Relaxed structures: Fm-3m Mg2Sn(111) on P42/mnm TiO2(101)

4 cells of Mg2Sn(111) on 3 of TiO2(101), with [10-1] along [010]; the film is strained by −0.8% and −3.7% in the plane and +1.2% along its normal. The learned potential PET-MAD placed the film on the substrate, for up to three pairs of terminations. DFT then relaxed up to 6 Å on each side of the interface, with the rest of the substrate held and the rest of the film rigid, and the same atoms of each slab alone.

The interface (48 Mg, 96 O, 24 Sn and 48 Ti atoms), relaxed in r2SCAN+rVV10:
216
Lattice="4.5875 0 0 0 16.3744 0 0 0 56" pbc="T T F"
O 0.961 1.795 6.824
O 1.33 4.523 6.825
O 0.961 7.253 6.824
O 1.33 9.981 6.825
O 0.961 12.711 6.824
O 1.33 15.439 6.825
Ti 0.228 0.342 7.629
Ti 2.066 3.07 7.629
Ti 0.228 5.8 7.629
Ti 2.066 8.528 7.629
Ti 0.228 11.258 7.629
Ti 2.066 13.986 7.629
O 3.197 1.435 8.268
O 3.683 4.165 8.27
O 3.197 6.893 8.268
O 3.683 9.623 8.27
O 3.197 12.351 8.268
O 3.683 15.081 8.27
O 0.923 0.213 9.301
O 1.37 2.943 9.301
O 0.923 5.671 9.301
O 1.37 8.401 9.301
O 0.923 11.13 9.301
O 1.37 13.859 9.301
Ti 2.401 1.361 9.981
Ti 4.48 4.089 9.979
Ti 2.401 6.819 9.981
Ti 4.48 9.547 9.979
Ti 2.401 12.277 9.981
Ti 4.48 15.005 9.979
O 3.674 2.569 10.77
O 3.206 5.298 10.77
O 3.674 8.027 10.77
O 3.206 10.756 10.77
O 3.674 13.485 10.77
O 3.206 16.214 10.77
O 1.404 1.347 11.739
O 0.891 4.076 11.74
O 1.404 6.805 11.739
O 0.891 9.534 11.74
O 1.404 12.264 11.739
O 0.891 14.992 11.74
Ti 0 2.554 12.507
Ti 2.294 5.283 12.507
Ti 0 8.012 12.507
Ti 2.294 10.741 12.507
Ti 0 13.47 12.507
Ti 2.294 16.199 12.507
O 3.689 0.998 13.263
O 3.192 3.727 13.263
O 3.689 6.456 13.263
O 3.192 9.185 13.263
O 3.689 11.914 13.263
O 3.192 14.643 13.263
O 0.898 2.507 14.236
O 1.396 5.237 14.236
O 0.898 7.966 14.236
O 1.396 10.695 14.236
O 0.898 13.424 14.236
O 1.396 16.153 14.236
Ti 0 0.952 14.993
Ti 2.294 3.681 14.993
Ti 0 6.41 14.993
Ti 2.294 9.139 14.993
Ti 0 11.868 14.993
Ti 2.294 14.597 14.993
O 3.192 2.125 15.749
O 3.689 4.854 15.749
O 3.192 7.583 15.749
O 3.689 10.312 15.749
O 3.192 13.041 15.749
O 3.689 15.77 15.749
O 0.898 0.905 16.722
O 1.396 3.634 16.722
O 0.898 6.363 16.722
O 1.396 9.092 16.722
O 0.898 11.821 16.722
O 1.396 14.55 16.722
Ti 2.294 2.078 17.478
Ti 0 4.807 17.478
Ti 2.294 7.536 17.478
Ti 0 10.265 17.478
Ti 2.294 12.995 17.478
Ti 0 15.724 17.478
O 3.192 0.522 18.234
O 3.689 3.251 18.234
O 3.192 5.98 18.234
O 3.689 8.71 18.234
O 3.192 11.439 18.234
O 3.689 14.168 18.234
O 1.396 2.032 19.208
O 0.898 4.761 19.208
O 1.396 7.49 19.208
O 0.898 10.219 19.208
O 1.396 12.948 19.208
O 0.898 15.677 19.208
Ti 2.294 0.476 19.964
Ti 0 3.205 19.964
Ti 2.294 5.934 19.964
Ti 0 8.663 19.964
Ti 2.294 11.392 19.964
Ti 0 14.121 19.964
O 3.691 12.559 20.728
O 3.693 1.666 20.792
O 3.189 4.379 20.77
O 3.692 7.109 20.761
O 3.185 9.839 20.765
O 3.185 15.302 20.76
O 1.358 0.445 21.703
O 0.928 3.164 21.741
O 1.393 5.892 21.739
O 0.899 8.624 21.723
O 1.375 11.342 21.707
O 0.908 14.074 21.701
Ti 0.055 12.526 22.38
Ti 2.221 15.325 22.415
Ti 0.077 1.65 22.517
Ti 2.25 4.346 22.459
Ti 0.065 7.081 22.46
Ti 2.205 9.795 22.466
O 3.216 13.715 23.11
O 3.679 5.516 23.207
O 3.196 8.245 23.234
O 3.634 10.988 23.202
O 3.635 0.077 23.252
O 3.272 2.822 23.292
O 0.886 12.448 24.194
O 1.316 15.143 24.194
O 1.038 1.537 24.251
O 1.371 4.286 24.289
O 0.868 7.06 24.254
O 1.387 9.786 24.251
Ti 2.361 13.505 24.663
Ti 4.497 5.362 24.825
Ti 4.403 10.866 24.827
Ti 2.474 2.602 24.928
Ti 2.439 8.11 24.878
Ti 4.4 16.133 24.887
O 3.125 6.66 25.71
O 3.272 12.237 25.706
O 3.439 14.82 25.692
O 3.507 1.274 25.761
O 3.56 4.085 25.79
O 3.724 9.414 25.768
Mg 2.722 5.346 27.201
Mg 3.218 13.505 27.326
Mg 4.408 1.532 27.521
Mg 4.47 9.363 27.623
Sn 0.349 6.674 28.572
Sn 2.258 10.857 28.64
Sn 0.595 15.022 28.574
Sn 2.151 2.716 28.684
Mg 2.532 8.09 29.634
Mg 4.506 4.089 29.675
Mg 0.063 12.254 29.676
Mg 2.747 16.362 29.654
Mg 0.201 6.755 31.532
Mg 2.409 10.842 31.542
Mg 0.237 14.951 31.524
Mg 2.384 2.661 31.581
Sn 0.158 4.05 32.617
Sn 2.451 8.144 32.617
Sn 0.158 12.237 32.617
Sn 2.451 16.331 32.617
Mg 0.157 1.335 33.617
Mg 2.451 5.429 33.617
Mg 0.157 9.522 33.617
Mg 2.451 13.616 33.617
Mg 0.159 4.036 35.551
Mg 2.453 8.129 35.551
Mg 0.159 12.223 35.551
Mg 2.453 16.317 35.551
Sn 0.158 1.321 36.553
Sn 2.451 5.415 36.553
Sn 0.158 9.508 36.553
Sn 2.451 13.602 36.553
Mg 2.451 2.7 37.554
Mg 0.157 6.793 37.554
Mg 2.451 10.887 37.554
Mg 0.157 14.98 37.554
Mg 0.159 1.307 39.487
Mg 2.453 5.4 39.487
Mg 0.159 9.494 39.487
Mg 2.453 13.588 39.487
Sn 2.451 2.686 40.49
Sn 0.158 6.779 40.49
Sn 2.451 10.873 40.49
Sn 0.158 14.966 40.49
Mg 0.157 4.064 41.49
Mg 2.451 8.158 41.49
Mg 0.157 12.251 41.49
Mg 2.451 16.345 41.49
Mg 2.453 2.671 43.424
Mg 0.159 6.765 43.424
Mg 2.453 10.858 43.424
Mg 0.159 14.952 43.424
Sn 0.158 4.05 44.427
Sn 2.451 8.144 44.427
Sn 0.158 12.237 44.427
Sn 2.451 16.331 44.427
Mg 0.16 1.341 45.45
Mg 2.454 5.434 45.45
Mg 0.16 9.528 45.45
Mg 2.454 13.621 45.45
Mg 0.159 4.047 47.322
Mg 2.453 8.14 47.322
Mg 0.159 12.234 47.322
Mg 2.453 16.327 47.322
Sn 0.155 1.328 48.424
Sn 2.449 5.422 48.424
Sn 0.155 9.515 48.424
Sn 2.449 13.609 48.424
Mg 2.448 2.712 49.145
Mg 0.155 6.805 49.145
Mg 2.448 10.899 49.145
Mg 0.155 14.992 49.145

The strained slab of Fm-3m Mg2Sn(111) alone (48 Mg and 24 Sn atoms), relaxed in r2SCAN+rVV10:
72
Lattice="4.5875 0 0 0 16.3744 0 0 0 34.56" pbc="T T F"
Mg 0.14 1.313 6.651
Mg 2.435 5.404 6.651
Mg 0.141 9.499 6.652
Mg 2.435 13.594 6.651
Sn 2.431 2.696 7.379
Sn 0.139 6.788 7.379
Sn 2.432 10.881 7.379
Sn 0.138 14.976 7.38
Mg 0.14 4.068 8.481
Mg 2.434 8.161 8.481
Mg 0.14 12.255 8.48
Mg 2.433 16.349 8.481
Mg 2.433 2.685 10.35
Mg 0.14 6.778 10.35
Mg 2.434 10.872 10.35
Mg 0.14 14.965 10.35
Sn 0.137 4.07 11.38
Sn 2.431 8.164 11.38
Sn 0.137 12.257 11.38
Sn 2.431 16.351 11.38
Mg 0.136 1.355 12.381
Mg 2.43 5.449 12.381
Mg 0.136 9.542 12.381
Mg 2.43 13.636 12.381
Mg 0.139 4.056 14.315
Mg 2.432 8.149 14.315
Mg 0.139 12.243 14.315
Mg 2.432 16.337 14.315
Sn 0.137 1.341 15.317
Sn 2.431 5.435 15.317
Sn 0.137 9.528 15.317
Sn 2.431 13.622 15.317
Mg 2.43 2.72 16.318
Mg 0.136 6.813 16.318
Mg 2.43 10.907 16.318
Mg 0.136 15.001 16.318
Mg 0.139 1.327 18.251
Mg 2.432 5.42 18.251
Mg 0.139 9.514 18.251
Mg 2.432 13.608 18.251
Sn 2.431 2.706 19.254
Sn 0.137 6.799 19.254
Sn 2.431 10.893 19.254
Sn 0.137 14.986 19.254
Mg 0.136 4.084 20.254
Mg 2.43 8.178 20.254
Mg 0.136 12.271 20.254
Mg 2.43 16.365 20.254
Mg 2.432 2.691 22.188
Mg 0.139 6.785 22.188
Mg 2.432 10.879 22.188
Mg 0.139 14.972 22.188
Sn 0.137 4.07 23.191
Sn 2.431 8.164 23.191
Sn 0.137 12.257 23.191
Sn 2.431 16.351 23.191
Mg 0.14 1.361 24.214
Mg 2.433 5.454 24.214
Mg 0.14 9.548 24.214
Mg 2.433 13.642 24.214
Mg 0.139 4.067 26.086
Mg 2.432 8.16 26.086
Mg 0.139 12.254 26.086
Mg 2.432 16.348 26.086
Sn 0.135 1.348 27.187
Sn 2.428 5.442 27.187
Sn 0.135 9.536 27.187
Sn 2.428 13.629 27.187
Mg 2.428 2.732 27.909
Mg 0.134 6.825 27.909
Mg 2.428 10.919 27.909
Mg 0.134 15.012 27.909
